Relaxed structures: Ti(0001) on LaOBr(001) (matlockite structure)

The metal film is strained to fit the substrate, and the learned potential PET-MAD placed it. DFT then relaxed the substrate's upper half and the film's two nearest planes, with the rest of the film rigid.

The strained film alone (48 Ti atoms), relaxed in r2SCAN+rVV10:
48
Lattice="4.1434 4.1434 0 -12.4303 8.2869 0 0 0 33.3166" pbc="T T F"
Ti -8.235 6.201 20.715
Ti 0.743 1.377 20.789
Ti -2.038 2.069 20.78
Ti 2.816 3.446 20.847
Ti 0.052 4.13 20.849
Ti -5.503 5.515 20.816
Ti -0.645 6.901 20.788
Ti -3.408 7.61 20.825
Ti -8.946 8.944 20.812
Ti -6.829 11.061 20.809
Ti -2.737 4.831 20.858
Ti -6.181 8.293 20.895
Ti -0.807 0.869 23.006
Ti 1.254 2.914 23.015
Ti -1.512 3.613 23.022
Ti -4.296 4.293 23.02
Ti -7.056 5.02 23.018
Ti 0.572 5.698 23.008
Ti -2.178 6.394 23.013
Ti -4.939 7.046 23.025
Ti -7.753 7.722 23.017
Ti -10.51 8.474 23.034
Ti -5.615 9.862 23.018
Ti -8.383 10.495 22.998
Ti 0.674 1.438 25.455
Ti -2.088 2.128 25.455
Ti 2.746 3.509 25.455
Ti -0.017 4.2 25.455
Ti -2.779 4.891 25.455
Ti -5.541 5.581 25.455
Ti -8.304 6.272 25.455
Ti -0.707 6.962 25.455
Ti -3.47 7.653 25.455
Ti -6.232 8.343 25.455
Ti -8.994 9.034 25.455
Ti -6.922 11.106 25.455
Ti -0.937 0.977 27.768
Ti 1.134 3.049 27.768
Ti -1.628 3.74 27.768
Ti -4.39 4.43 27.768
Ti -7.153 5.121 27.768
Ti 0.444 5.811 27.768
Ti -2.319 6.502 27.768
Ti -5.081 7.192 27.768
Ti -7.843 7.883 27.768
Ti -10.605 8.574 27.768
Ti -5.771 9.955 27.768
Ti -8.534 10.645 27.768

The substrate's slab alone (20 Br, 20 La and 20 O atoms), relaxed in r2SCAN+rVV10:
60
Lattice="4.1434 4.1434 0 -12.4303 8.2869 0 0 0 33.3166" pbc="T T F"
Br -2.073 4.141 5.5
Br 2.07 4.141 5.5
Br -10.36 8.285 5.5
Br -6.217 8.285 5.5
Br -2.073 8.285 5.5
La -0.002 2.07 7.087
La -8.289 6.213 7.087
La -4.145 6.213 7.087
La -0.002 6.213 7.087
La -8.289 10.357 7.087
O -2.074 2.07 8.278
O 2.07 2.07 8.278
O -4.146 4.142 8.278
O -0.002 4.142 8.278
O 4.141 4.142 8.278
O -6.217 6.213 8.278
O -2.074 6.213 8.278
O -8.289 8.285 8.278
O -4.146 8.285 8.278
O -6.217 10.357 8.278
La -2.073 4.142 9.472
La 2.07 4.142 9.472
La -10.36 8.285 9.472
La -6.217 8.285 9.472
La -2.073 8.285 9.472
Br 0 2.072 10.97
Br -8.287 6.215 10.97
Br -4.143 6.215 10.97
Br 0 6.215 10.97
Br -8.287 10.359 10.97
Br -6.215 4.143 13.006
Br -2.072 4.143 13.006
Br 2.072 4.143 13.006
Br -10.359 8.287 13.006
Br -6.215 8.287 13.006
La -0.002 2.07 14.503
La -8.289 6.213 14.503
La -4.145 6.213 14.503
La -0.002 6.213 14.503
La -8.289 10.357 14.503
O -2.074 2.07 15.696
O 2.069 2.07 15.696
O -4.146 4.141 15.696
O -0.003 4.141 15.696
O 4.141 4.141 15.696
O -6.218 6.213 15.696
O -2.074 6.213 15.696
O -8.289 8.285 15.696
O -4.146 8.285 15.696
O -6.218 10.357 15.696
La -2.074 4.141 16.887
La 2.069 4.141 16.887
La -10.361 8.285 16.887
La -6.218 8.285 16.887
La -2.074 8.285 16.887
Br -0.002 2.07 18.474
Br -8.289 6.213 18.474
Br -4.146 6.213 18.474
Br -0.002 6.213 18.474
Br -8.289 10.356 18.474

The strained film alone (48 Ti atoms), relaxed in r2SCAN+rVV10:
48
Lattice="4.1434 4.1434 0 -12.4303 8.2869 0 0 0 33.3166" pbc="T T F"
Ti 0.738 1.389 20.766
Ti -2.024 2.079 20.766
Ti 2.81 3.461 20.766
Ti 0.047 4.151 20.766
Ti -2.715 4.842 20.766
Ti -5.477 5.532 20.766
Ti -8.239 6.223 20.766
Ti -0.643 6.913 20.766
Ti -3.405 7.604 20.766
Ti -6.168 8.295 20.766
Ti -8.93 8.985 20.766
Ti -6.858 11.057 20.766
Ti -0.814 0.869 22.962
Ti 1.258 2.94 22.962
Ti -1.505 3.631 22.962
Ti -4.267 4.321 22.962
Ti -7.029 5.012 22.962
Ti 0.567 5.703 22.962
Ti -2.195 6.393 22.962
Ti -4.957 7.084 22.962
Ti -7.72 7.774 22.962
Ti -10.482 8.465 22.962
Ti -5.648 9.846 22.962
Ti -8.41 10.537 22.962
Ti 0.687 1.441 25.399
Ti -2.075 2.132 25.399
Ti 2.759 3.513 25.399
Ti -0.004 4.203 25.399
Ti -2.766 4.894 25.399
Ti -5.528 5.584 25.399
Ti -8.29 6.275 25.399
Ti -0.694 6.966 25.399
Ti -3.456 7.656 25.399
Ti -6.219 8.347 25.399
Ti -8.981 9.037 25.399
Ti -6.909 11.109 25.399
Ti -0.924 0.981 27.712
Ti 1.147 3.052 27.712
Ti -1.615 3.743 27.712
Ti -4.377 4.434 27.712
Ti -7.139 5.124 27.712
Ti 0.457 5.815 27.712
Ti -2.305 6.505 27.712
Ti -5.068 7.196 27.712
Ti -7.83 7.886 27.712
Ti -10.592 8.577 27.712
Ti -5.758 9.958 27.712
Ti -8.521 10.649 27.712
